Relaxed structures: R-3c Cr2O3(01-12) on P3221 SiO2(10-10)

1 cell of Cr2O3(01-12) on 1 of SiO2(10-10), with [2-1-10] along [1-210]; the film is strained by +0.4% and −1.4% in the plane and −0.5% along its normal. The learned potential PET-MAD placed the film on the substrate, for up to three pairs of terminations. DFT then relaxed up to 6 Å on each side of the interface, with the rest of the substrate held and the rest of the film rigid, and the same atoms of each slab alone.

The interface (20 Cr, 60 O and 15 Si atoms), relaxed in r2SCAN+rVV10:
95
Lattice="4.874 0 0 0 5.3827 0 0 0 53.76" pbc="T T F"
O 4.473 4.505 7.35
Si 4.843 3.753 8.601
O 4.135 2.419 9.143
O 1.075 4.196 9.697
O 2.128 1.178 10.287
Si 3.595 1.794 10.532
Si 1.16 5.38 10.808
O 4.555 0.599 11.039
O 3.562 2.972 11.635
O 1.696 4.76 12.192
Si 2.619 3.579 12.795
O 1.676 2.396 13.359
O 3.544 4.193 13.96
O 4.529 1.19 14.528
Si 1.132 1.794 14.754
Si 3.569 0 15.054
O 2.092 0.604 15.28
O 1.107 2.984 15.848
O 4.112 4.779 16.446
Si 0.173 3.588 17.015
O 4.112 2.398 17.583
O 1.107 4.193 18.181
O 2.092 1.19 18.749
Si 3.569 1.794 18.975
Si 1.132 0 19.275
O 4.529 0.604 19.501
O 3.544 2.984 20.07
O 1.675 4.779 20.668
Si 2.61 3.588 21.236
O 1.675 2.398 21.804
O 3.544 4.193 22.402
O 4.529 1.19 22.97
Si 1.132 1.794 23.196
Si 3.568 5.381 23.499
O 2.09 0.6 23.717
O 1.125 2.99 24.296
O 4.102 4.748 24.888
Si 0.118 3.518 25.443
O 4.08 2.251 25.866
O 0.913 4.041 26.751
O 2.097 0.957 26.949
Si 3.442 1.799 27.281
Si 1.103 5.326 27.687
O 4.493 0.667 27.971
O 3.195 3.037 28.22
O 1.538 5.091 29.267
O 0.753 2.465 29.656
Cr 2.418 3.311 29.908
Cr 4.845 0.753 30.01
O 3.898 4.515 30.633
O 3.326 1.781 30.692
Cr 2.417 0.209 31.377
Cr 4.849 2.942 31.355
O 0.719 1.088 31.797
O 1.653 3.817 31.755
O 3.123 0.201 33.162
O 4.073 2.904 33.193
Cr 4.821 1.079 33.581
Cr 2.371 3.762 33.572
O 1.448 2.199 34.293
O 0.868 4.893 34.292
Cr 2.379 0.67 35.012
Cr 4.802 3.36 35.012
O 4.082 1.371 35.398
O 3.099 4.062 35.398
O 1.645 0.493 36.796
O 0.662 3.186 36.797
Cr 4.817 1.196 37.181
Cr 2.365 3.887 37.181
O 3.36 2.481 37.9
O 3.821 5.174 37.901
Cr 2.365 1.075 38.618
Cr 4.816 3.767 38.618
O 0.662 1.776 39.004
O 1.645 4.468 39.004
O 3.1 0.9 40.403
O 4.082 3.591 40.402
Cr 4.802 1.601 40.788
Cr 2.38 4.293 40.787
O 0.923 0.196 41.506
O 1.384 2.888 41.507
Cr 2.357 1.37 42.264
Cr 4.824 4.061 42.265
O 4.053 2.143 42.65
O 3.129 4.835 42.65
O 1.611 1.235 44.006
O 0.698 3.925 44.005
Cr 4.768 2 44.438
Cr 2.414 4.691 44.437
O 3.861 0.495 45.259
O 3.321 3.185 45.258
Cr 2.225 1.655 45.832
Cr 0.083 4.347 45.831
O 1.64 5.26 46.248
O 0.67 2.57 46.252

The strained slab of R-3c Cr2O3(01-12) alone (20 Cr and 30 O atoms), relaxed in r2SCAN+rVV10:
50
Lattice="4.874 0 0 0 5.3827 0 0 0 30.24" pbc="T T F"
O 0.82 2.442 6.804
O 1.746 5.133 6.804
Cr 0.171 0.673 7.262
Cr 2.396 3.365 7.262
O 3.427 1.774 7.832
O 4.014 4.465 7.833
Cr 2.523 0.205 8.554
Cr 0.043 2.896 8.554
O 0.823 1.082 9.017
O 1.743 3.774 9.017
O 3.248 0.189 10.406
O 4.192 2.88 10.406
Cr 0.06 1.057 10.813
Cr 2.507 3.748 10.813
O 1.572 2.184 11.518
O 0.995 4.875 11.518
Cr 2.509 0.653 12.239
Cr 0.057 3.344 12.24
O 4.212 1.355 12.626
O 3.229 4.046 12.626
O 1.775 0.477 14.024
O 0.792 3.17 14.024
Cr 0.073 1.179 14.409
Cr 2.494 3.871 14.409
O 3.49 2.465 15.128
O 3.951 5.158 15.128
Cr 2.494 1.059 15.846
Cr 0.072 3.751 15.845
O 0.792 1.76 16.232
O 1.775 4.452 16.232
O 3.229 0.884 17.63
O 4.212 3.575 17.63
Cr 0.057 1.585 18.015
Cr 2.51 4.277 18.015
O 1.053 0.18 18.734
O 1.514 2.872 18.735
Cr 2.486 1.354 19.492
Cr 0.08 4.045 19.493
O 4.183 2.127 19.878
O 3.259 4.819 19.878
O 1.741 1.219 21.233
O 0.827 3.909 21.233
Cr 0.023 1.984 21.665
Cr 2.544 4.675 21.665
O 3.991 0.479 22.487
O 3.451 3.169 22.485
Cr 2.355 1.639 23.06
Cr 0.213 4.331 23.059
O 0.799 2.554 23.479
O 1.769 5.243 23.476

The interface (20 Cr, 60 O and 15 Si atoms), relaxed in r2SCAN+rVV10:
95
Lattice="4.874 0 0 0 5.3827 0 0 0 51.2" pbc="T T F"
O 0.984 3.945 6.656
O 2.753 0.761 6.894
Si 1.468 5.165 7.445
Si 3.839 1.584 7.663
O 0.406 1.032 7.752
O 3.558 2.802 8.607
O 1.97 4.863 9.009
Si 2.636 3.586 9.705
O 1.626 2.469 10.28
O 3.572 4.16 10.891
O 4.532 1.18 11.414
Si 1.129 1.802 11.659
Si 3.569 0 11.96
O 2.092 0.604 12.186
O 1.107 2.984 12.754
O 4.112 4.779 13.352
Si 0.173 3.588 13.92
O 4.112 2.398 14.489
O 1.107 4.193 15.087
O 2.092 1.19 15.655
Si 3.569 1.794 15.881
Si 1.132 0 16.181
O 4.529 0.604 16.407
O 3.544 2.984 16.975
O 1.675 4.779 17.573
Si 2.61 3.588 18.141
O 1.675 2.398 18.71
O 3.544 4.193 19.308
O 4.529 1.19 19.876
Si 1.132 1.794 20.102
Si 3.569 0 20.402
O 2.092 0.604 20.628
O 1.107 2.984 21.196
O 4.116 4.777 21.793
Si 0.107 3.526 22.343
O 3.986 2.318 22.75
O 0.93 4.025 23.643
O 1.925 1.05 23.808
Si 3.375 1.695 24.104
Si 0.966 5.374 24.552
O 4.345 0.549 24.693
O 3.166 2.894 25.158
O 1.644 4.928 25.995
Si 2.088 3.332 26.259
O 0.798 2.445 26.428
O 2.939 3.517 27.672
O 3.85 0.805 27.772
Cr 4.668 2.534 28.08
Cr 2.195 5.381 28.154
O 0.673 4.19 28.788
O 1.259 1.496 28.899
Cr 4.595 0.383 29.523
Cr 2.163 3.093 29.556
O 3.856 2.221 29.942
O 2.893 4.909 29.925
O 1.419 3.116 31.347
O 0.465 0.415 31.363
Cr 4.592 2.243 31.741
Cr 2.16 4.943 31.75
O 3.09 1.119 32.46
O 3.667 3.812 32.454
Cr 2.155 2.651 33.182
Cr 4.607 5.341 33.181
O 0.453 1.949 33.567
O 1.435 4.64 33.567
O 3.873 0.135 34.965
O 2.89 2.825 34.966
Cr 4.592 2.124 35.351
Cr 2.171 4.815 35.351
O 1.174 0.837 36.07
O 0.714 3.53 36.069
Cr 2.17 2.244 36.787
Cr 4.592 4.936 36.788
O 3.872 1.543 37.173
O 2.89 4.235 37.173
O 1.435 2.42 38.571
O 0.453 5.111 38.572
Cr 4.608 1.718 38.957
Cr 2.155 4.41 38.957
O 3.151 0.432 39.676
O 3.611 3.123 39.676
Cr 2.177 1.95 40.435
Cr 4.584 4.641 40.434
O 0.483 1.176 40.82
O 1.406 3.868 40.82
O 2.925 2.086 42.175
O 3.839 4.776 42.175
Cr 4.641 1.32 42.606
Cr 2.121 4.011 42.607
O 1.214 0.133 43.429
O 0.674 2.826 43.427
Cr 2.31 1.664 44.001
Cr 4.452 4.356 44.002
O 3.867 0.751 44.418
O 2.897 3.441 44.421
